Relaxed structures from a DFT study of an O vacancy holding one H in amorphous In-Ga-Zn oxide (In:Ga:Zn = 1:3:2)

They can include metastable forms and reference structures, such as a clean host or a free molecule. Learned potentials proposed many of the starting structures, and made any amorphous part.

A periodic cell (Ga36HIn12O95Zn24, charge -1), relaxed in HSE06:
168
Lattice="12.8947 0 0 0 12.8947 0 0 0 12.8947" pbc="T T T"
In 0.847 0.975 0.012
O 11.691 0.192 0.224
Ga 10.686 4.451 0.234
O 9.544 10.75 0.223
O 9.691 2.898 0.264
O 11.208 8.365 0.324
O 6.246 6.921 0.511
Zn 3.416 3.158 0.688
O 3.133 7.143 0.696
Ga 0.741 4.883 0.786
O 7.105 3.018 0.907
O 12.235 3.697 0.95
In 4.815 8.253 1.165
Zn 2.369 11.063 1.216
Ga 7.925 11.324 1.248
Ga 6.067 1.398 1.273
O 0.84 9.634 1.264
O 4.063 10.089 1.354
In 6.802 5.049 1.504
O 10.275 5.694 1.532
O 0.277 6.505 1.519
Ga 10.134 9.541 1.544
O 8.957 0.046 1.557
O 2.198 4.305 1.67
Ga 11.483 7.064 1.69
Ga 10.755 12.506 1.709
Zn 1.719 7.841 1.767
O 0.919 1.522 2.002
O 4.452 2.068 2.008
Zn 8.75 2.017 2.061
O 8.39 9.652 2.231
O 11.221 10.839 2.337
O 5.146 4.708 2.784
Zn 4.7 11.261 2.811
O 6.596 11.398 2.828
O 2.975 12.177 2.815
O 7.026 1.435 2.924
In 12.188 2.509 2.898
O 10.991 8.298 2.924
Zn 2.527 1.152 2.987
O 11.283 0.583 3.197
Ga 9.745 4.966 3.179
O 7.965 5.334 3.184
O 4.941 7.761 3.175
O 10.005 3.136 3.285
In 12.746 9.76 3.299
Ga 1.913 4.271 3.467
Ga 4.731 3.05 3.553
O 1.447 8.44 3.628
O 0.114 4.262 3.769
Ga 4.503 6.112 3.793
Ga 7.669 10.18 3.884
O 2.695 5.838 4.014
O 2.901 2.857 4.056
O 0.721 11.509 4.095
Ga 7.392 0.279 4.261
O 10.835 5.871 4.331
O 8.582 11.74 4.353
Ga 12.488 0.015 4.484
O 4.105 10.689 4.748
O 0.162 1.692 4.779
Zn 4.539 8.825 4.752
Ga 2.464 11.573 4.83
Zn 7.247 5.519 4.978
Ga 1.861 7.247 4.957
O 5.51 2.617 5.093
In 10.524 7.795 5.059
O 9.007 9.309 5.146
O 11.68 9.588 5.191
Ga 12.245 4.973 5.336
Zn 9.335 2.903 5.432
O 5.405 5.924 5.373
O 6.465 9.462 5.367
O 2.714 0.392 5.493
O 8.454 1.242 5.525
In 10.086 11.084 5.536
O 6.114 12.719 5.609
O 0.401 6.535 5.772
O 8.344 6.878 5.83
O 3.414 7.712 5.861
O 11.759 12.193 6.057
In 4.484 1.173 6.206
O 8.032 4.182 6.202
In 1.413 2.1 6.338
O 10.767 4.015 6.251
Ga 7.757 8.496 6.32
Zn 5.422 11.017 6.289
Zn 12.826 10.388 6.513
O 1.79 10.633 6.454
Zn 6.324 3.42 6.686
O 0.382 4.006 6.678
Ga 4.418 6.392 6.907
Zn 9.401 5.534 6.954
O 10.796 7.04 7.001
In 7.617 0.393 7.207
O 3.2 2.512 7.184
O 9.373 11.812 7.396
Zn 1.082 5.663 7.519
Ga 11.728 3.137 7.649
O 2.973 5.511 7.593
Zn 11.157 0.193 7.72
O 5.896 1.654 7.703
O 12.843 1.596 7.801
O 5.341 4.624 7.827
O 4.198 11.288 7.904
O 8.353 8.899 8.045
O 10.258 1.904 8.085
O 5.519 7.347 8.124
Ga 2.61 10.359 8.052
O 6.792 11.383 8.053
O 12.18 9.553 8.194
Ga 3.549 3.898 8.342
Ga 11.818 7.717 8.337
Ga 8.447 10.716 8.54
Zn 6.635 5.747 8.714
O 2.996 8.711 8.714
O 8.62 5.947 8.849
O 0.401 6.805 8.918
O 11.695 4.283 9.092
O 7.798 1.008 9.174
Ga 5.383 11.311 9.329
Ga 8.878 7.718 9.417
O 11.784 12.305 9.416
O 2.029 3.716 9.529
Ga 4.575 8.181 9.503
O 1.514 10.784 9.546
Zn 0.194 0.936 9.641
Ga 6.053 1.591 9.618
Ga 12.584 10.668 9.603
Ga 9.341 1.794 9.663
O 4.508 2.892 9.788
O 10.656 7.648 9.818
Zn 10.075 4.942 9.927
O 2.024 0.503 9.992
Zn 1.744 7.791 9.961
O 5.607 9.635 10.122
O 8.847 10.598 10.275
O 5.495 12.845 10.376
Zn 2.772 2.18 10.529
O 9.135 3.39 10.541
In 0.287 4.159 10.524
O 6.118 5.598 10.582
O 3.529 7.118 10.691
Ga 2.415 11.858 10.861
Ga 5.31 4.014 11.036
O 7.882 7.931 10.97
H 3.79 11.134 10.957
O 9.78 0.719 11.077
O 12.682 2.163 11.234
O 6.586 2.675 11.166
Zn 7.322 9.823 11.307
O 11.99 10.471 11.345
Zn 11.722 7.197 11.382
In 10.283 11.679 11.408
O 0.521 8.119 11.468
O 11.267 5.307 11.604
Ga 7.12 6.514 11.82
O 1.389 5.235 11.985
Ga 8.088 3.308 12.119
Ga 3.119 6.034 12.12
Zn 10.972 1.747 12.16
Zn 5.932 12.713 12.305
O 2.584 1.965 12.403
O 4.259 4.566 12.416
O 1.632 11.934 12.539
O 8.082 5.15 12.604
Ga 12.787 9.401 12.603
O 6.799 11.026 12.7

A periodic cell (Ga36In12O96Zn24), relaxed in r2SCAN:
168
Lattice="12.8947 0 0 0 12.8947 0 0 0 12.8947" pbc="T T T"
O 11.707 0.271 0.01
O 9.807 11.084 0.076
O 9.713 2.911 0.161
Ga 10.745 4.438 0.219
O 11.254 8.444 0.238
O 6.324 6.992 0.596
Zn 3.445 3.155 0.799
O 3.262 7.297 0.827
Ga 8.027 11.625 0.784
O 7.078 2.802 0.862
O 12.302 3.698 0.907
Ga 0.78 4.912 0.856
O 4.171 10.225 0.945
Zn 2.35 11.113 1.144
O 0.909 9.683 1.24
Ga 10.204 9.696 1.338
O 6.138 12.435 1.313
O 8.975 0.252 1.36
O 10.273 5.746 1.436
In 5.028 8.388 1.417
In 6.601 4.944 1.473
O 0.278 6.57 1.509
Ga 10.76 12.55 1.487
Ga 6.171 1.338 1.621
Ga 11.462 7.122 1.645
O 2.251 4.349 1.768
Zn 1.746 7.884 1.774
O 8.438 10.006 1.875
O 0.887 1.51 1.96
O 4.46 1.945 2.079
Zn 8.829 2.078 2.071
O 11.298 10.918 2.216
Zn 4.724 11.332 2.701
O 3.001 12.164 2.664
In 12.142 2.523 2.843
O 10.888 8.388 2.826
Zn 2.458 1.058 2.921
O 10.096 3.201 3.029
O 5.139 4.495 2.972
O 11.231 0.562 3.07
Ga 9.726 4.985 3.092
O 7.923 5.32 3.065
O 5.961 9.881 3.074
O 7.125 1.61 3.191
O 4.909 7.483 3.272
In 12.687 9.787 3.284
Ga 1.869 4.207 3.545
Ga 7.678 10.172 3.536
O 1.375 8.442 3.622
Ga 4.659 2.844 3.704
O 0.066 4.299 3.734
Ga 4.459 5.902 3.954
O 2.806 2.722 4.11
O 0.701 11.506 4.146
O 8.266 11.847 4.117
O 2.658 5.711 4.236
O 10.797 5.941 4.249
Ga 12.403 0.013 4.397
Ga 7.326 0.505 4.594
Zn 4.691 8.886 4.584
O 0.105 1.68 4.716
Zn 7.326 5.627 4.843
O 3.981 10.711 4.759
Ga 1.827 7.268 4.948
In 10.362 7.872 4.973
O 8.694 9.425 4.978
Ga 2.358 11.487 5.036
O 11.45 9.695 5.133
O 5.448 2.359 5.253
Ga 12.206 5.061 5.285
In 9.812 11.251 5.414
O 5.409 5.676 5.563
O 2.654 0.312 5.662
O 8.396 6.97 5.713
O 0.385 6.581 5.819
O 3.392 7.812 5.783
O 6.074 12.621 5.833
O 8.446 1.124 5.887
O 6.023 9.151 6.046
O 11.588 12.224 5.961
O 8.025 4.283 6.135
In 1.457 2.105 6.212
Zn 9.264 2.791 6.216
Zn 6.17 3.763 6.317
O 10.789 4.134 6.284
Ga 7.64 8.496 6.342
Zn 5.256 10.896 6.283
Zn 12.653 10.382 6.477
In 4.388 1.005 6.563
O 0.456 4.031 6.565
O 1.67 10.509 6.558
Zn 9.446 5.612 6.889
Ga 4.354 6.674 6.867
O 10.788 7.149 6.934
O 3.207 2.615 7.173
O 9.218 11.772 7.376
In 7.377 0.233 7.543
Zn 1.2 5.607 7.479
Zn 11.248 0.272 7.638
Ga 11.88 3.237 7.598
O 3.142 5.529 7.624
O 12.88 1.612 7.71
O 10.329 2.012 7.907
O 8.399 8.838 8.021
Ga 2.663 10.102 8.049
O 4.253 11.038 7.963
O 5.735 3.985 8.154
O 5.571 7.069 8.181
O 12.32 9.494 8.216
O 5.421 0.933 8.334
Ga 11.924 7.651 8.263
Ga 3.437 3.917 8.436
Ga 8.573 10.601 8.611
O 7.749 1.897 8.704
Zn 6.726 5.553 8.74
O 3.097 8.459 8.722
O 8.65 5.912 8.753
O 6.935 11.442 8.775
O 0.478 6.705 8.888
O 11.72 4.308 9.067
Ga 6.032 2.425 9.241
Ga 8.978 7.655 9.348
O 11.917 12.285 9.307
O 1.815 3.717 9.403
Ga 9.364 2.048 9.486
Ga 5.307 10.951 9.492
Zn 0.246 1.053 9.562
Ga 4.659 7.85 9.623
O 1.761 10.739 9.6
Ga 12.812 10.662 9.555
O 10.751 7.412 9.738
O 2.079 0.624 9.873
Zn 10.165 5.083 9.879
O 4.299 3.225 10.004
Zn 1.799 7.622 9.998
O 5.705 9.263 10.206
O 9.279 10.309 10.224
O 9.227 3.531 10.546
Zn 2.654 2.31 10.574
In 0.252 4.304 10.585
O 6.077 5.793 10.615
O 9.754 0.773 10.743
O 3.511 6.883 10.748
Ga 2.563 12.026 10.765
O 4.386 11.742 10.898
O 8.174 7.791 11.022
O 6.553 2.872 11.061
In 10.524 11.782 11.143
O 12.693 2.216 11.154
Ga 5.291 4.229 11.21
Zn 7.596 9.623 11.155
O 12.217 10.528 11.29
Zn 11.73 7.258 11.395
O 0.591 8.058 11.471
O 11.381 5.332 11.612
Zn 10.916 1.804 11.947
Ga 7.166 6.56 11.902
Ga 8.092 3.29 12.069
O 1.536 5.205 12.089
O 7.036 10.955 12.291
O 2.593 2.069 12.438
Ga 3.198 6.084 12.364
O 1.776 12.03 12.431
Ga 0.022 9.417 12.55
Zn 5.203 11.373 12.634
O 7.921 5.06 12.666
In 0.836 1.038 12.837
O 4.472 4.672 12.783

A periodic cell (Ga36HIn12O95Zn24, charge +1), relaxed in r2SCAN:
168
Lattice="12.8947 0 0 0 12.8947 0 0 0 12.8947" pbc="T T T"
O 11.688 0.147 0.094
O 9.186 10.746 0.141
Ga 10.589 4.491 0.218
O 9.692 2.87 0.27
O 11.134 8.445 0.312
O 6.279 6.81 0.498
O 6.462 12.639 0.537
O 3.198 7.368 0.622
O 7.096 2.874 0.789
Zn 3.457 3.151 0.759
Ga 0.683 4.94 0.841
O 12.177 3.762 0.942
In 5.023 8.417 0.96
O 0.87 9.729 1.247
O 4.158 10.373 1.213
Zn 2.309 11.171 1.212
Ga 6.208 1.358 1.434
In 6.744 4.943 1.417
O 10.245 5.738 1.538
O 0.259 6.609 1.535
Ga 9.999 9.633 1.532
Ga 7.86 11.668 1.482
O 9.102 0.157 1.562
O 2.203 4.358 1.656
Ga 11.431 7.128 1.691
Zn 1.761 7.926 1.728
Ga 10.883 12.616 1.703
O 0.839 1.511 1.86
O 4.553 1.962 1.978
Zn 8.882 2.073 2.063
O 11.24 10.877 2.122
O 8.32 9.929 2.338
In 12.189 2.574 2.821
O 5.111 4.605 2.758
O 2.843 12.234 2.83
O 10.863 8.387 2.898
Zn 4.617 11.47 2.886
O 7.195 1.499 3.017
O 4.939 7.799 3.006
O 6.507 11.572 3.038
O 7.919 5.359 3.072
O 11.268 0.639 3.241
Zn 2.219 1.137 3.151
Ga 9.7 5.013 3.206
O 10.053 3.175 3.313
In 12.664 9.804 3.267
Ga 1.939 4.325 3.46
Ga 4.707 2.947 3.565
Ga 4.517 6.125 3.615
O 1.418 8.533 3.569
O 0.135 4.306 3.738
O 2.877 2.85 4.013
O 2.712 5.91 3.975
Ga 7.624 10.371 4.033
O 0.636 11.518 4.136
O 10.829 5.942 4.319
Ga 12.436 0.041 4.537
Ga 7.315 0.449 4.501
Zn 4.536 8.861 4.543
O 8.574 11.956 4.486
O 0.365 1.648 4.589
O 4.013 10.694 4.669
Zn 7.229 5.689 4.852
Ga 1.828 7.331 4.867
Ga 2.371 11.551 4.882
In 10.419 7.879 5.038
O 5.507 2.407 5.082
O 8.921 9.455 5.227
O 11.592 9.674 5.183
Ga 12.268 5.035 5.298
O 5.357 5.921 5.263
Zn 9.497 2.86 5.385
O 6.378 9.495 5.397
O 2.696 0.36 5.564
In 10.002 11.176 5.727
O 8.284 4.356 5.792
O 0.424 6.603 5.75
O 8.331 6.997 5.772
O 3.374 7.867 5.764
O 6.087 12.628 5.797
O 8.13 1.522 5.853
O 11.718 12.266 6.129
In 1.451 2.152 6.249
O 10.888 3.996 6.201
Zn 5.228 10.939 6.236
Zn 6.849 3.179 6.26
In 4.434 1.131 6.401
Ga 7.689 8.561 6.371
O 1.76 10.542 6.449
Zn 12.787 10.36 6.512
O 0.483 4.074 6.629
Ga 4.332 6.557 6.675
Zn 9.465 5.579 6.846
O 10.797 7.116 6.971
O 3.221 2.687 7.066
In 7.358 0.212 7.509
Zn 1.144 5.744 7.453
Ga 11.832 3.188 7.636
O 3.1 5.544 7.565
O 9.147 11.793 7.554
O 0.049 1.632 7.743
Zn 11.321 0.269 7.814
O 4.244 10.884 7.871
O 10.375 1.932 8.031
O 6.291 3.846 7.964
O 5.515 7.065 8.006
Ga 2.602 10.062 8
O 8.233 8.896 8.121
O 5.412 1.02 8.191
Ga 11.866 7.721 8.32
O 12.355 9.547 8.254
Ga 3.211 3.921 8.378
Zn 6.744 5.566 8.613
O 2.891 8.374 8.62
O 8.69 5.936 8.753
Ga 8.382 10.654 8.799
O 6.733 11.433 8.79
O 0.378 6.699 8.913
O 7.742 1.488 9.045
O 11.665 4.314 9.066
Ga 6.128 2.435 9.179
Ga 4.447 7.692 9.419
Ga 8.928 7.684 9.379
O 12.007 12.342 9.434
O 1.757 3.606 9.462
Ga 5.067 11.104 9.535
Zn 0.386 1.033 9.595
Ga 9.406 1.876 9.568
O 1.762 10.721 9.593
O 4.358 3.343 9.745
Ga 12.799 10.697 9.654
O 10.704 7.653 9.775
O 2.23 0.587 9.885
Zn 10.061 4.989 9.876
Zn 1.66 7.659 10.024
O 5.317 9.219 10.066
O 9.157 10.445 10.385
O 6.076 5.862 10.488
Zn 2.825 2.291 10.55
O 9.257 3.399 10.581
In 0.169 4.261 10.586
O 3.373 6.757 10.605
Ga 2.787 11.948 10.7
O 9.789 0.737 10.956
O 6.496 2.957 11.017
H 5.633 9.239 11.027
Ga 5.24 4.314 11.066
O 8.17 7.835 11.057
O 12.721 2.165 11.22
Zn 11.618 7.254 11.417
O 12.115 10.524 11.375
In 10.439 11.768 11.438
O 0.484 8.061 11.516
O 11.24 5.338 11.598
Ga 7.196 6.519 11.82
Zn 8.055 9.654 11.816
Ga 8.067 3.256 12.027
O 1.37 5.231 12.048
Zn 10.97 1.796 12.073
Ga 3.071 6.032 12.261
O 2.693 2.008 12.39
O 6.207 9.626 12.437
O 1.94 11.995 12.378
O 4.316 4.651 12.587
O 8.1 5.071 12.56
Ga 12.797 9.392 12.624
Zn 5.256 11.288 12.749
In 0.934 0.97 12.765

A periodic cell (Ga36HIn12O95Zn24, charge +1), relaxed in HSE06:
168
Lattice="12.8947 0 0 0 12.8947 0 0 0 12.8947" pbc="T T T"
O 11.686 0.136 0.106
Ga 10.602 4.487 0.226
O 9.18 10.738 0.153
O 9.703 2.874 0.263
O 11.125 8.459 0.32
O 6.274 6.799 0.507
O 3.194 7.369 0.605
O 6.466 12.633 0.552
O 7.118 2.873 0.804
Zn 3.459 3.155 0.751
Ga 0.683 4.944 0.838
O 12.183 3.765 0.952
In 5.011 8.403 0.958
O 0.855 9.733 1.233
O 4.158 10.363 1.212
Zn 2.311 11.165 1.211
Ga 6.222 1.357 1.437
In 6.767 4.947 1.428
O 10.257 5.736 1.539
O 0.247 6.609 1.518
Ga 10.005 9.638 1.547
Ga 7.86 11.67 1.508
O 9.109 0.149 1.577
O 2.194 4.355 1.651
Ga 11.426 7.137 1.681
Zn 1.741 7.931 1.699
Ga 10.888 12.613 1.712
O 0.834 1.51 1.857
O 4.576 1.978 1.967
Zn 8.886 2.072 2.064
O 11.243 10.878 2.137
O 8.334 9.933 2.352
In 12.201 2.573 2.819
O 5.134 4.612 2.759
O 2.84 12.23 2.84
O 10.873 8.386 2.9
Zn 4.61 11.444 2.89
O 7.2 1.479 3.023
O 4.93 7.798 3
O 6.506 11.548 3.034
O 7.937 5.371 3.065
O 11.285 0.65 3.236
Zn 2.206 1.132 3.158
Ga 9.714 5.017 3.206
O 10.061 3.181 3.311
In 12.666 9.807 3.271
Ga 1.942 4.319 3.452
Ga 4.716 2.953 3.555
Ga 4.519 6.124 3.61
O 1.398 8.52 3.553
O 0.141 4.286 3.748
O 2.89 2.851 3.992
O 2.716 5.901 3.958
Ga 7.626 10.372 4.04
O 0.638 11.513 4.147
O 10.828 5.945 4.327
Ga 12.44 0.037 4.531
Ga 7.325 0.455 4.519
O 8.569 11.954 4.496
O 0.391 1.631 4.584
Zn 4.55 8.849 4.556
O 4.007 10.681 4.674
Zn 7.237 5.707 4.843
Ga 1.828 7.32 4.842
Ga 2.377 11.56 4.888
In 10.427 7.889 5.031
O 5.505 2.425 5.08
O 8.93 9.459 5.229
O 11.588 9.685 5.174
Ga 12.269 5.032 5.296
O 5.359 5.931 5.257
Zn 9.494 2.877 5.387
O 6.391 9.5 5.405
O 2.71 0.361 5.577
O 0.433 6.587 5.728
O 3.371 7.842 5.747
In 9.991 11.179 5.734
O 8.281 4.367 5.78
O 8.333 7.011 5.768
O 6.086 12.64 5.798
O 8.132 1.525 5.867
O 11.694 12.278 6.109
O 10.888 4.01 6.216
Zn 5.224 10.95 6.23
In 1.443 2.152 6.251
Zn 6.857 3.182 6.265
In 4.436 1.157 6.389
Ga 7.707 8.574 6.374
Zn 12.785 10.371 6.504
O 1.756 10.562 6.455
O 0.477 4.071 6.629
Ga 4.324 6.541 6.67
Zn 9.463 5.597 6.836
O 10.794 7.146 6.958
O 3.205 2.685 7.063
Zn 1.14 5.755 7.441
In 7.346 0.207 7.514
O 9.11 11.771 7.542
Ga 11.835 3.203 7.646
O 3.095 5.526 7.559
O 0.054 1.65 7.739
Zn 11.35 0.292 7.798
O 4.243 10.886 7.872
O 10.386 1.939 8.049
O 6.337 3.841 7.984
O 5.489 7.045 8.014
Ga 2.595 10.085 8.004
O 8.22 8.892 8.133
O 5.424 1.046 8.164
O 12.341 9.573 8.248
Ga 11.853 7.754 8.309
Ga 3.199 3.91 8.381
Zn 6.747 5.571 8.628
O 2.883 8.395 8.609
O 8.704 5.937 8.76
Ga 8.361 10.651 8.805
O 6.72 11.438 8.8
O 0.37 6.741 8.876
O 7.742 1.452 9.063
O 11.689 4.308 9.09
Ga 6.147 2.432 9.182
Ga 4.426 7.705 9.404
Ga 8.927 7.681 9.387
O 12.039 12.357 9.402
O 1.767 3.597 9.484
Ga 5.059 11.096 9.534
Zn 0.41 1.026 9.589
Ga 9.403 1.852 9.573
O 1.753 10.721 9.601
Ga 12.789 10.712 9.649
O 4.369 3.34 9.732
O 10.701 7.682 9.768
O 2.25 0.58 9.884
Zn 10.064 4.958 9.88
Zn 1.646 7.67 10.01
O 5.305 9.216 10.066
O 9.124 10.459 10.396
O 6.081 5.848 10.5
Zn 2.852 2.275 10.554
O 9.246 3.375 10.581
In 0.177 4.215 10.61
O 3.361 6.776 10.597
Ga 2.778 11.942 10.708
O 9.812 0.711 10.947
O 6.494 2.948 11.027
H 5.615 9.231 11.024
Ga 5.241 4.305 11.06
O 8.168 7.821 11.063
O 12.729 2.147 11.235
Zn 11.628 7.236 11.391
O 12.096 10.54 11.367
O 0.468 8.081 11.507
In 10.406 11.746 11.47
O 11.241 5.328 11.604
Ga 7.187 6.515 11.829
Zn 8.043 9.639 11.829
Ga 8.067 3.26 12.032
O 1.355 5.236 12.042
Zn 10.969 1.771 12.079
Ga 3.061 6.037 12.241
O 2.683 2.011 12.393
O 6.187 9.602 12.437
O 1.943 12.011 12.385
O 4.29 4.65 12.555
O 8.087 5.067 12.566
Ga 12.772 9.401 12.615
In 0.939 0.972 12.773
Zn 5.265 11.277 12.756

A periodic cell (Ga36HIn12O95Zn24, charge +1), relaxed in r2SCAN:
168
Lattice="12.8947 0 0 0 12.8947 0 0 0 12.8947" pbc="T T T"
O 11.584 0.152 0.113
O 6.598 10.074 0.134
O 9.309 10.681 0.148
O 9.677 2.841 0.207
Ga 10.622 4.439 0.219
O 11.171 8.402 0.298
O 6.294 6.903 0.467
O 3.264 7.408 0.628
O 6.254 12.682 0.56
O 7.057 2.884 0.8
Zn 3.462 3.208 0.752
Ga 0.703 4.933 0.827
O 12.211 3.725 0.922
In 5.101 8.533 0.978
O 4.125 10.408 1.095
O 0.869 9.721 1.227
Zn 2.286 11.178 1.176
Ga 7.638 11.456 1.291
Ga 6.127 1.374 1.435
In 6.707 4.987 1.395
O 10.272 5.71 1.513
O 0.294 6.6 1.529
O 8.918 0.044 1.574
Ga 10.012 9.619 1.575
O 2.214 4.378 1.669
Ga 11.46 7.107 1.675
Zn 1.802 7.934 1.715
Ga 10.716 12.572 1.699
O 0.85 1.494 1.924
O 4.468 2.003 2.04
Zn 8.806 2.005 2.018
O 11.22 10.881 2.202
O 8.339 9.908 2.39
In 12.169 2.558 2.837
O 5.103 4.656 2.772
Zn 4.641 11.447 2.794
O 2.882 12.228 2.789
Zn 2.448 1.19 2.936
O 10.902 8.358 2.894
O 7.094 1.559 3.032
O 7.898 5.399 3.045
O 4.953 7.867 3.021
O 6.511 11.612 3.12
O 11.22 0.618 3.199
O 10.005 3.163 3.244
Ga 9.671 5.011 3.169
In 12.704 9.816 3.252
Ga 1.923 4.357 3.466
Ga 4.692 3.024 3.609
Ga 4.52 6.191 3.627
O 1.461 8.556 3.554
O 0.118 4.327 3.709
O 2.843 2.873 4.044
O 2.715 5.936 3.972
Ga 7.65 10.355 4.053
O 0.673 11.541 4.121
O 10.801 5.902 4.315
Ga 7.246 0.379 4.4
Ga 12.434 0.047 4.486
Zn 4.542 8.91 4.576
O 0.127 1.733 4.694
O 4.064 10.757 4.685
O 8.493 11.915 4.717
Zn 7.219 5.695 4.844
Ga 1.83 7.351 4.861
Ga 2.405 11.592 4.869
In 10.473 7.845 5.035
O 5.46 2.486 5.139
O 8.979 9.404 5.22
O 11.682 9.623 5.191
Zn 9.513 2.865 5.285
Ga 12.257 5.016 5.286
O 5.354 5.972 5.275
O 6.414 9.521 5.44
O 2.697 0.405 5.542
O 8.143 1.521 5.735
O 0.409 6.611 5.712
In 10.106 11.093 5.694
O 8.289 4.347 5.757
O 8.336 6.968 5.789
O 3.369 7.895 5.772
O 6.064 12.734 5.904
O 11.773 12.236 6.103
In 1.444 2.176 6.18
O 10.874 3.971 6.195
Zn 6.901 3.153 6.252
Zn 5.264 10.97 6.283
In 4.427 1.164 6.4
Ga 7.724 8.544 6.373
Zn 12.863 10.369 6.519
O 1.831 10.598 6.481
O 0.47 4.083 6.615
Ga 4.324 6.597 6.707
Zn 9.477 5.561 6.833
O 10.825 7.1 6.978
O 3.186 2.652 7.121
In 7.682 0.121 7.299
Zn 1.125 5.756 7.413
O 3.076 5.53 7.516
Ga 11.81 3.142 7.617
O 9.356 11.721 7.582
O 0.077 1.64 7.74
Zn 11.406 0.233 7.815
O 4.298 10.917 7.942
O 10.335 1.847 7.995
O 6.279 3.758 7.966
O 5.524 7.043 8.031
Ga 2.654 10.092 8.044
O 8.291 8.865 8.116
Ga 11.893 7.726 8.327
O 12.45 9.538 8.27
Ga 3.172 3.942 8.386
O 5.01 0.983 8.495
Zn 6.726 5.523 8.582
O 2.954 8.397 8.646
O 6.829 11.415 8.605
O 8.685 5.899 8.748
Ga 8.462 10.612 8.784
H 4.129 0.878 8.923
O 7.62 1.4 8.88
O 0.391 6.666 8.914
O 11.631 4.25 9.06
Ga 6.08 2.408 9.227
Ga 8.944 7.642 9.379
O 12.172 12.368 9.422
Ga 9.302 1.798 9.498
O 1.728 3.58 9.472
Ga 4.544 7.781 9.497
Ga 5.288 10.858 9.529
Zn 0.559 1.038 9.555
Ga 12.883 10.702 9.674
O 1.852 10.76 9.653
O 2.473 0.619 9.843
O 4.323 3.404 9.767
O 10.721 7.661 9.768
Zn 10.022 4.903 9.861
Zn 1.708 7.623 10
O 5.477 9.174 10.22
O 9.136 10.448 10.409
O 9.133 3.325 10.503
O 6.118 5.832 10.47
Zn 2.794 2.379 10.648
In 0.147 4.274 10.576
O 3.423 6.733 10.588
Ga 2.842 11.973 10.807
O 9.756 0.661 10.861
O 6.446 2.901 11.033
Ga 5.246 4.334 11.075
O 8.219 7.828 11.07
O 12.729 2.135 11.199
Zn 11.611 7.231 11.412
O 12.14 10.505 11.362
O 0.501 8.025 11.484
In 10.446 11.72 11.481
O 11.222 5.293 11.574
Ga 7.195 6.539 11.797
Zn 8.036 9.63 11.816
Zn 10.928 1.752 11.963
Ga 8.032 3.242 12.031
O 1.409 5.216 12.039
Ga 3.102 6.082 12.266
O 1.834 12.056 12.384
O 2.64 2.024 12.457
O 8.04 5.059 12.547
Zn 5.134 11.34 12.464
O 4.361 4.686 12.62
Ga 12.807 9.348 12.601
In 0.841 1.008 12.816
